Relaxed structures: Fm-3m Li2S(110) on Pnma LaGaO3(100)

2 cells of Li2S(110) on 1 of LaGaO3(100), with [001] along [001]; the film is strained by −2.6% and −2.9% in the plane and +1.2% along its normal. The learned potential PET-MAD placed the film on the substrate, for up to three pairs of terminations. DFT then relaxed up to 6 Å on each side of the interface, with the rest of the substrate held and the rest of the film rigid, and the same atoms of each slab alone.

The interface (14 Ga, 14 La, 36 Li, 42 O and 18 S atoms), relaxed in r2SCAN+rVV10:
124
Lattice="5.5103 0 0 0 7.7711 0 0 0 50.4" pbc="T T F"
O 1.032 3.967 7.051
O 1.028 7.688 7.051
La 0.16 1.944 7.898
O 3.164 5.83 7.903
O 2.596 1.939 8.079
Ga 2.615 3.963 8.092
La 0.061 5.83 8.114
Ga 2.613 7.696 8.092
O 4.291 3.667 9.149
O 4.293 0.219 9.152
O 1.589 4.148 9.685
O 1.587 7.505 9.684
La 2.841 1.942 10.607
O 0.347 1.943 10.748
Ga 5.508 3.898 10.767
O 5.153 5.828 10.757
Ga 5.508 7.759 10.767
La 2.749 5.828 10.961
O 4.005 0.286 12.011
O 4.006 3.598 12.011
O 1.233 4.173 12.312
O 1.233 7.484 12.312
La 5.482 1.943 13.417
Ga 2.755 0 13.539
Ga 2.755 3.886 13.539
O 3.137 5.828 13.489
O 2.374 1.943 13.588
La 0.028 5.828 13.66
O 4.277 0.287 14.765
O 4.277 3.599 14.765
O 1.522 4.173 15.058
O 1.522 7.484 15.058
La 2.784 1.943 16.162
O 5.129 5.828 16.234
Ga 0 0 16.284
O 0.382 1.943 16.334
Ga 0 3.886 16.284
La 2.727 5.828 16.406
O 3.988 0.287 17.51
O 3.988 3.599 17.51
O 1.233 4.173 17.803
O 1.233 7.484 17.803
La 5.482 1.943 18.908
Ga 2.755 0 19.029
Ga 2.755 3.886 19.029
O 3.137 5.828 18.98
O 2.374 1.943 19.079
La 0.028 5.828 19.151
O 4.299 0.246 20.219
O 4.3 3.64 20.219
O 1.54 4.138 20.588
O 1.54 7.518 20.588
La 2.765 1.943 21.629
O 5.211 5.828 21.732
Ga 0.005 0.012 21.785
O 0.34 1.943 21.801
Ga 0.005 3.873 21.785
La 2.753 5.828 21.846
O 3.943 0.218 22.884
O 3.944 3.667 22.884
O 1.083 4.094 23.498
O 1.083 7.562 23.498
O 2.958 5.828 24.25
O 2.38 1.942 24.254
Ga 2.785 0.049 24.386
Ga 2.785 3.836 24.386
La 5.415 1.942 24.489
La 5.307 5.828 24.638
O 4.136 0.106 25.699
O 4.136 3.778 25.699
Li 2.752 0.054 27.159
S 1.18 1.941 27.221
Li 2.752 3.828 27.159
S 1.194 5.827 27.178
Li 5.261 0.045 27.256
Li 5.261 3.837 27.256
Li 2.532 5.826 29.242
Li 2.525 1.941 29.262
Li 5.329 1.941 29.273
S 3.931 3.885 29.28
Li 5.329 5.826 29.252
S 3.931 7.768 29.28
S 1.176 1.94 31.3
Li 2.57 3.885 31.298
Li 5.292 3.885 31.3
S 1.176 5.826 31.288
Li 2.57 7.767 31.298
Li 5.292 7.767 31.3
Li 2.536 1.94 33.33
Li 5.324 1.94 33.33
S 3.93 3.883 33.329
Li 2.536 5.826 33.33
Li 5.324 5.826 33.33
S 3.93 7.769 33.329
S 1.175 1.94 35.355
Li 2.568 3.883 35.355
Li 5.291 3.883 35.356
S 1.175 5.826 35.355
Li 2.568 7.769 35.355
Li 5.291 7.769 35.356
Li 2.536 1.94 37.381
Li 5.324 1.94 37.381
S 3.93 3.883 37.38
Li 2.536 5.826 37.381
Li 5.324 5.826 37.381
S 3.93 7.769 37.38
S 1.174 1.94 39.379
Li 2.566 3.884 39.395
Li 5.292 3.883 39.395
S 1.174 5.826 39.379
Li 2.566 7.769 39.395
Li 5.292 7.768 39.395
Li 2.513 1.939 41.411
Li 5.337 1.94 41.407
S 3.928 3.883 41.441
Li 2.513 5.825 41.411
Li 5.337 5.825 41.407
S 3.928 7.768 41.441
Li 2.431 3.883 43.345
Li 5.422 3.884 43.344
Li 2.431 7.769 43.345
Li 5.422 7.77 43.344
S 1.172 1.94 43.418
S 1.172 5.825 43.418

The strained slab of Fm-3m Li2S(110) alone (36 Li and 18 S atoms), relaxed in r2SCAN+rVV10:
54
Lattice="5.5103 0 0 0 7.7711 0 0 0 30.24" pbc="T T F"
S 1.169 1.939 7.038
S 1.169 5.824 7.038
Li 2.44 3.882 7.104
Li 5.409 3.882 7.104
Li 2.44 7.767 7.104
Li 5.409 7.767 7.104
Li 2.517 1.939 9.041
Li 5.334 1.939 9.042
S 3.925 3.882 9.014
Li 2.517 5.824 9.041
Li 5.334 5.824 9.042
S 3.925 7.767 9.014
S 1.171 1.939 11.08
Li 2.565 3.882 11.067
Li 5.287 3.882 11.067
S 1.171 5.824 11.08
Li 2.565 7.767 11.067
Li 5.287 7.767 11.067
Li 2.533 1.939 13.095
Li 5.321 1.939 13.095
S 3.927 3.882 13.094
Li 2.533 5.825 13.095
Li 5.321 5.824 13.095
S 3.927 7.767 13.094
S 1.172 1.939 15.119
Li 2.566 3.882 15.12
Li 5.288 3.882 15.121
S 1.172 5.824 15.119
Li 2.566 7.767 15.12
Li 5.288 7.768 15.121
Li 2.533 1.939 17.146
Li 5.321 1.939 17.146
S 3.927 3.882 17.145
Li 2.533 5.825 17.146
Li 5.321 5.824 17.146
S 3.927 7.767 17.145
S 1.171 1.939 19.144
S 1.171 5.824 19.144
Li 2.563 3.882 19.16
Li 5.289 3.881 19.16
Li 2.563 7.768 19.16
Li 5.289 7.767 19.16
Li 2.511 1.938 21.176
Li 5.334 1.938 21.172
S 3.925 3.881 21.206
Li 2.511 5.824 21.176
Li 5.334 5.824 21.172
S 3.925 7.767 21.206
Li 2.428 3.882 23.11
Li 5.419 3.883 23.109
Li 2.428 7.768 23.11
Li 5.419 7.769 23.109
S 1.169 1.938 23.183
S 1.169 5.824 23.183

The interface (14 Ga, 14 La, 36 Li, 42 O and 18 S atoms), relaxed in r2SCAN+rVV10:
124
Lattice="5.5103 0 0 0 7.7711 0 0 0 50.4" pbc="T T F"
O 1.026 3.901 6.839
O 4.745 7.749 6.792
O 2.537 1.768 7.746
La 0.128 1.846 7.821
O 2.949 5.832 7.785
Ga 3.117 7.728 7.774
Ga 2.582 3.889 7.858
La 0.034 5.755 7.875
O 4.255 3.638 8.803
O 1.3 7.517 9.174
O 4.018 0.18 9.396
O 1.591 4.049 9.487
La 2.779 1.924 10.48
O 5.134 5.769 10.518
O 0.307 1.94 10.571
Ga 0.008 3.883 10.601
La 2.716 5.895 10.634
Ga 5.49 7.729 10.59
O 3.98 3.593 11.772
O 4.046 0.281 11.921
O 1.233 4.173 12.1
O 1.233 7.484 12.1
La 5.482 1.943 13.205
Ga 2.755 0 13.326
Ga 2.755 3.886 13.326
O 3.137 5.828 13.277
O 2.374 1.943 13.376
La 0.028 5.828 13.448
O 4.277 0.287 14.553
O 4.277 3.599 14.553
O 1.522 4.173 14.846
O 1.522 7.484 14.846
La 2.784 1.943 15.95
O 5.129 5.828 16.022
Ga 0 0 16.072
O 0.382 1.943 16.122
Ga 0 3.886 16.072
La 2.727 5.828 16.194
O 3.988 0.287 17.298
O 3.988 3.599 17.298
O 1.233 4.173 17.591
O 1.233 7.484 17.591
La 5.482 1.943 18.695
Ga 2.755 0 18.817
Ga 2.755 3.886 18.817
O 3.137 5.828 18.768
O 2.374 1.943 18.867
La 0.028 5.828 18.939
O 4.356 3.672 19.953
O 1.345 7.51 20.139
O 4.101 0.231 20.26
O 1.575 4.14 20.404
La 2.744 1.948 21.478
Ga 0.052 0.044 21.592
O 0.303 1.982 21.593
Ga 0.008 3.9 21.581
La 2.793 5.875 21.564
O 5.25 5.866 21.598
O 3.868 3.76 22.536
O 1.644 7.68 22.645
O 4.399 0.21 23.303
O 1.145 4.096 23.322
Ga 2.928 3.922 24.149
Ga 2.653 0.055 24.202
O 2.569 2.02 24.234
O 3.001 5.894 24.204
La 0.092 2.011 24.443
La 5.499 5.909 24.451
O 4.394 3.876 25.287
O 1.213 7.755 25.364
Li 4.141 3.878 27.13
Li 1.304 7.765 27.209
S 5.455 1.931 27.535
S 5.458 5.827 27.539
Li 1.138 3.879 27.792
Li 4.246 7.765 27.767
Li 1.309 1.876 29.523
Li 4.089 1.999 29.514
S 2.681 3.879 29.494
Li 4.088 5.761 29.516
Li 1.31 5.883 29.524
S 2.717 7.765 29.494
S 5.452 1.937 31.544
Li 1.33 3.879 31.528
Li 4.051 3.88 31.546
S 5.452 5.822 31.545
Li 1.343 7.765 31.548
Li 4.065 7.766 31.527
Li 1.303 1.937 33.571
Li 4.091 1.937 33.571
S 2.697 3.88 33.57
Li 1.303 5.823 33.571
Li 4.091 5.822 33.571
S 2.697 7.765 33.57
S 5.453 1.937 35.595
Li 1.336 3.88 35.596
Li 4.058 3.88 35.597
S 5.453 5.822 35.595
Li 1.336 7.765 35.596
Li 4.058 7.765 35.597
Li 1.303 1.937 37.622
Li 4.091 1.937 37.622
S 2.697 3.88 37.621
Li 1.303 5.823 37.622
Li 4.091 5.822 37.622
S 2.697 7.765 37.621
S 5.452 1.937 39.62
Li 1.333 3.88 39.636
Li 4.059 3.879 39.636
S 5.452 5.822 39.62
Li 1.333 7.766 39.636
Li 4.059 7.765 39.636
Li 4.104 1.936 41.648
Li 4.104 5.822 41.648
Li 1.281 1.936 41.652
S 2.695 3.879 41.682
Li 1.281 5.821 41.652
S 2.695 7.765 41.682
Li 1.198 3.88 43.586
Li 4.189 3.881 43.585
Li 1.198 7.766 43.586
Li 4.189 7.766 43.585
S 5.449 1.937 43.659
S 5.449 5.822 43.659
